Relaxed surfaces of TmMgS2 (Fd-3m)

Miller indices refer to the conventional cell with roughly a = 10.6 Å. A slab's termination, or an adsorbate's site, needn't be the most stable one. Unless it was free, the lattice is the bulk crystal's, which may come from another functional.

A (100) slab (8 Mg, 16 S and 8 Tm atoms), relaxed in r2SCAN:
32
Lattice="7.5128 0 0 0 7.5128 0 0 0 23.3938" pbc="T T F"
S 5.635 1.738 7.48
S 5.635 5.774 7.48
S 1.878 1.839 7.673
S 1.878 5.674 7.673
Mg 0.026 0 7.862
Mg 3.73 0 7.862
Tm 3.899 3.756 7.909
Tm 7.371 3.756 7.909
Mg 1.878 1.849 10.286
Tm 5.635 1.99 10.259
Tm 5.635 5.523 10.259
Mg 1.878 5.664 10.286
S 0.049 0 10.364
S 3.708 0 10.364
S 0.141 3.756 10.491
S 3.616 3.756 10.491
S 1.878 2.019 12.903
S 1.878 5.494 12.903
S 5.635 1.927 13.03
S 5.635 5.586 13.03
Tm 0.111 0 13.135
Tm 3.645 0 13.135
Mg 3.786 3.756 13.108
Mg 7.483 3.756 13.108
Tm 1.878 1.736 15.485
Mg 5.635 1.904 15.532
Mg 5.635 5.608 15.532
Tm 1.878 5.777 15.485
S 3.795 3.756 15.721
S 7.474 3.756 15.721
S 3.896 0 15.914
S 7.373 0 15.914

A (311) slab (16 Mg, 32 S and 16 Tm atoms), relaxed in r2SCAN with the first 24 atoms held:
64
Lattice="7.5128 0 0 -3.7564 12.4585 0 0 0 28.9714" pbc="T T F"
Tm 0 0 12.455
Tm 3.756 0 12.455
Tm -1.878 6.229 12.455
Mg 1.878 6.229 12.455
S 1.878 1.806 13.237
S 0.089 7.955 13.199
S 3.668 7.955 13.199
S 5.635 1.752 13.351
Mg 0 3.398 14.057
Mg 3.756 3.398 14.057
Tm -1.878 9.627 14.057
Mg 1.878 9.627 14.057
S 1.878 5.043 14.763
S 5.635 4.99 14.877
S 0.089 11.299 14.914
S 3.668 11.299 14.914
Tm 1.878 0.566 15.659
Mg 5.635 0.566 15.659
Tm 0 6.796 15.659
Tm 3.756 6.796 15.659
S -0.089 2.292 16.403
S 3.845 2.292 16.403
S 1.878 8.601 16.441
S -1.878 8.548 16.554
Mg -0.159 1.874 7.652
Mg 3.916 1.874 7.652
S 5.635 3.962 8.31
S 1.878 3.892 8.41
Mg -1.878 11.593 8.403
Tm 1.878 11.955 9.118
Tm -0.015 5.57 9.353
Tm 3.771 5.57 9.353
S -1.878 7.419 9.942
S 1.878 7.343 10
Mg -0.047 9.393 9.966
Mg 3.804 9.393 9.966
S 0.033 1.192 10.137
S 3.723 1.192 10.137
Mg 1.878 2.796 10.706
Tm 5.635 2.87 10.818
S 0.099 4.498 11.73
S 3.657 4.498 11.73
S -1.878 10.737 11.666
S 1.878 10.764 11.665
Tm 1.878 4.045 17.312
Mg -0.014 10.161 17.351
Mg 3.77 10.161 17.351
Mg 5.635 3.949 17.487
S -1.878 11.839 18.049
S -0.1 5.676 18.135
S 3.857 5.676 18.135
S 1.878 11.845 18.054
Tm 1.878 7.313 18.677
Mg -1.878 7.376 18.779
Tm 0.006 1.234 19.178
Tm 3.751 1.234 19.178
S 1.878 2.897 19.659
S 5.635 2.856 19.672
S -0.058 8.944 19.672
S 3.814 8.944 19.672
Mg -1.878 10.802 20.427
Tm 1.878 10.721 20.466
S -0.042 12.17 21.283
S 3.798 12.17 21.283

A (211) slab (20 Mg, 40 S and 20 Tm atoms), relaxed in r2SCAN with the first 32 atoms held:
80
Lattice="7.5128 0 0 0 18.4025 0 0 0 27.3816" pbc="T T F"
S 5.635 10.699 11.988
S 1.878 1.642 12.09
Mg 1.878 6.134 12.09
Tm 5.635 6.134 12.09
S 1.878 10.626 12.09
Tm 1.878 15.335 12.09
Mg 5.635 15.335 12.09
S 5.635 1.57 12.192
S 0.089 7.704 13.123
S 3.668 7.704 13.123
Mg 0 3.067 13.174
Mg 3.756 3.067 13.174
Tm 0 12.268 13.174
Tm 3.756 12.268 13.174
S 3.845 16.833 13.225
S 7.424 16.833 13.225
S 1.878 4.564 14.156
Tm 1.878 0 14.259
Mg 5.635 0 14.259
S 5.635 4.492 14.259
Mg 1.878 9.201 14.259
Tm 5.635 9.201 14.259
S 5.635 13.91 14.259
S 1.878 13.838 14.361
S 3.845 1.57 15.292
S 7.424 1.57 15.292
Tm 0 6.134 15.343
Tm 3.756 6.134 15.343
Mg 0 15.335 15.343
Mg 3.756 15.335 15.343
S 0.089 10.699 15.394
S 3.668 10.699 15.394
S 1.878 4.978 7.513
S 5.635 4.81 7.752
Mg 1.878 2.817 8.556
S 3.813 1.462 8.741
S 7.456 1.462 8.741
Mg 0.002 14.968 8.778
Mg 3.754 14.968 8.778
Tm 0.027 6.133 8.89
Tm 3.729 6.133 8.89
Mg 5.635 12.045 9.059
Tm 5.635 3.03 9.638
Tm 1.878 12.363 9.771
S 1.878 16.746 9.85
S 1.878 7.762 9.94
S 5.635 7.793 9.867
S 5.635 16.684 9.956
Mg 3.777 9.688 10.279
Mg 7.492 9.688 10.279
Tm 0.025 18.383 10.817
Tm 3.731 18.383 10.817
S 0.023 4.593 11.025
S 3.733 4.593 11.025
S 3.772 13.829 11.099
S 7.497 13.829 11.099
S 1.878 7.742 16.302
S 5.635 7.673 16.399
Mg 1.878 12.28 16.394
S 1.878 16.826 16.397
S 5.635 16.843 16.404
Tm 1.878 3.134 16.553
Tm 5.635 12.013 16.619
Mg 5.635 3.125 16.701
S 0.054 13.714 17.471
S 3.703 13.714 17.471
S 0 4.735 17.617
S 3.757 4.735 17.617
Tm 3.762 0.062 17.823
Tm 7.507 0.062 17.823
Tm 1.878 6.492 18.496
Mg 4.104 9.148 18.508
Mg 7.165 9.148 18.508
S 1.878 1.591 18.621
S 5.635 1.604 18.593
Mg 5.635 6.408 18.634
Tm 5.635 15.313 18.587
Mg 1.878 15.389 18.556
S 0.043 16.602 19.63
S 3.714 16.602 19.63
